Relaxed structures from a DFT study of a free-standing (-201) film of 6 cation layers cut from β (C2/m) Ga2O3; indexed on a 12.2 × 3.0 × 5.8 Å cell, 2×1 cell, with 1 × (3 O replaced by 2 N) on each face per 45 Å² cell

They can include metastable forms, forms that only their symmetry keeps from distorting, and reference structures, such as a clean host or a free molecule. Many lattices were held, and may come from another functional. Learned potentials proposed many of the starting structures, and made any amorphous part.

A film (24 Ga, 4 N and 30 O atoms), relaxed in r2SCAN+rVV10:
58
Lattice="6.0842 0 0 1.521 7.3714 0 0 0 27.8" pbc="T T F"
O 2.894 5.559 6.976
Ga 4.452 4.882 7.401
O 5.951 5.851 7.545
Ga 1.49 5.061 8.003
O 4.565 3.23 8.096
O 2.83 0.681 8.261
O 1.424 3.226 8.291
Ga 3.051 2.432 9.111
Ga 5.897 7.194 9.168
Ga 6.019 2.648 9.343
Ga 3.115 7.294 9.43
N 1.538 6.288 9.561
N 4.618 1.541 10.076
O 1.433 1.588 10.327
O 4.542 6.409 10.269
O 3.012 3.985 10.419
O 6.076 4.099 10.518
Ga 1.543 4.984 10.987
Ga 4.501 4.79 11.104
Ga 4.574 1.469 11.963
Ga 1.512 1.555 12.191
O 3.086 2.345 12.702
O 6.039 2.36 12.723
O 3.029 7.177 12.774
O 6.084 7.19 12.839
O 1.525 4.81 12.858
O 4.551 4.774 12.942
Ga 4.549 6.565 13.847
Ga 6.075 3.841 13.948
Ga 1.524 6.545 13.856
Ga 3.05 3.821 13.958
O 3.047 5.612 14.862
O 6.074 5.576 14.945
O 1.514 3.196 14.966
O 4.569 3.209 15.032
O 2.991 0.67 15.102
O 6.122 0.655 15.081
Ga 4.564 1.46 15.614
Ga 1.503 1.545 15.841
Ga 3.097 5.594 16.701
Ga 6.054 5.398 16.816
O 1.521 6.285 17.284
O 4.587 6.399 17.382
O 4.642 1.425 17.478
O 3.055 3.977 17.541
N 1.457 1.471 17.728
N 6.06 4.095 18.241
Ga 4.482 3.09 18.377
Ga 6.141 0.363 18.459
Ga 1.7 3.188 18.637
Ga 3.025 0.58 18.691
O 3.245 2.329 19.544
O 6.172 7.157 19.512
O 3.032 7.151 19.705
Ga 6.107 5.322 19.799
O 1.644 4.53 20.261
Ga 3.144 5.499 20.4
O 4.702 4.821 20.824

A film (24 Ga, 4 N and 30 O atoms), relaxed in r2SCAN+rVV10:
58
Lattice="6.0842 0 0 1.521 7.3714 0 0 0 27.8" pbc="T T F"
O 2.895 5.587 6.987
Ga 4.453 4.907 7.408
O 5.953 5.875 7.548
Ga 1.49 5.083 8.009
O 4.563 3.253 8.099
O 2.83 0.703 8.261
O 1.423 3.247 8.292
Ga 3.05 2.453 9.113
Ga 5.896 7.216 9.171
Ga 6.018 2.67 9.345
Ga 3.113 7.314 9.427
N 1.536 6.31 9.567
N 4.618 1.562 10.077
O 1.432 1.608 10.328
O 4.54 6.427 10.266
O 3.01 4.004 10.422
O 6.076 4.119 10.521
Ga 1.542 5.004 10.99
Ga 4.499 4.809 11.104
Ga 4.572 1.486 11.963
Ga 1.51 1.569 12.192
O 3.083 2.36 12.704
O 6.036 2.374 12.725
O 3.026 7.191 12.772
O 6.081 7.204 12.835
O 1.522 4.824 12.861
O 4.548 4.788 12.942
Ga 4.547 6.579 13.844
Ga 6.073 3.856 13.948
Ga 1.521 6.558 13.855
Ga 3.047 3.835 13.959
O 3.043 5.626 14.86
O 6.07 5.59 14.943
O 1.512 3.209 14.968
O 4.567 3.224 15.033
O 2.988 0.683 15.099
O 6.118 0.669 15.078
Ga 4.561 1.474 15.611
Ga 1.5 1.556 15.839
Ga 3.089 5.604 16.698
Ga 6.047 5.407 16.813
O 1.513 6.294 17.28
O 4.58 6.408 17.379
O 4.635 1.434 17.475
O 3.048 3.988 17.54
N 1.45 1.478 17.725
N 6.053 4.103 18.237
Ga 4.475 3.099 18.376
Ga 6.133 0.37 18.458
Ga 1.692 3.195 18.631
Ga 3.017 0.587 18.688
O 3.237 2.337 19.54
O 6.164 7.163 19.509
O 3.024 7.157 19.702
Ga 6.099 5.328 19.797
O 1.633 4.535 20.261
Ga 3.134 5.503 20.393
O 4.691 4.822 20.813

A film (24 Ga, 4 N and 30 O atoms), relaxed in r2SCAN+rVV10:
58
Lattice="6.0842 0 0 1.521 7.3714 0 0 0 27.5" pbc="T T F"
O 3.085 5.688 6.976
Ga 1.571 4.849 7.272
O 6.135 5.774 7.327
Ga 4.529 5.046 7.869
O 1.559 3.203 7.973
O 6.06 0.696 8.096
O 4.512 3.214 8.138
Ga 6.112 2.442 8.994
Ga 6.203 7.152 8.994
Ga 3.024 2.63 9.228
Ga 2.893 7.312 9.215
N 4.514 6.313 9.401
N 1.575 1.636 10.039
O 4.484 1.493 10.076
O 1.477 6.382 10.066
O 6.027 4.016 10.273
O 3.05 4.104 10.378
Ga 1.457 4.781 10.943
Ga 4.577 5.032 10.853
Ga 1.539 1.515 11.909
Ga 4.563 1.506 11.943
O 6.085 2.347 12.549
O 3.057 2.354 12.589
O 3.052 7.183 12.648
O 4.578 4.817 12.715
O 6.074 7.167 12.652
O 1.506 4.77 12.787
Ga 1.521 6.555 13.691
Ga 4.564 6.551 13.715
Ga 3.039 3.83 13.813
Ga 6.08 3.833 13.791
O 3.053 5.615 14.719
O 6.064 5.568 14.791
O 6.065 0.659 14.916
O 1.508 3.201 14.857
O 4.57 3.218 14.854
O 3.037 0.666 14.956
Ga 1.498 1.498 15.596
Ga 4.559 1.508 15.563
Ga 3.099 5.603 16.562
Ga 6.063 5.353 16.653
O 1.506 6.281 17.127
O 4.613 6.368 17.232
O 4.636 1.519 17.43
O 3.081 4.003 17.441
N 1.461 1.378 17.467
N 6.127 4.071 18.105
Ga 6.097 0.384 18.277
Ga 1.664 3.074 18.293
Ga 3.007 0.571 18.512
Ga 4.439 3.231 18.512
O 3.061 2.317 19.41
O 6.13 7.171 19.367
O 2.998 7.181 19.533
Ga 6.114 5.339 19.636
O 4.509 4.61 20.18
Ga 2.989 5.534 20.233
O 1.475 4.693 20.524
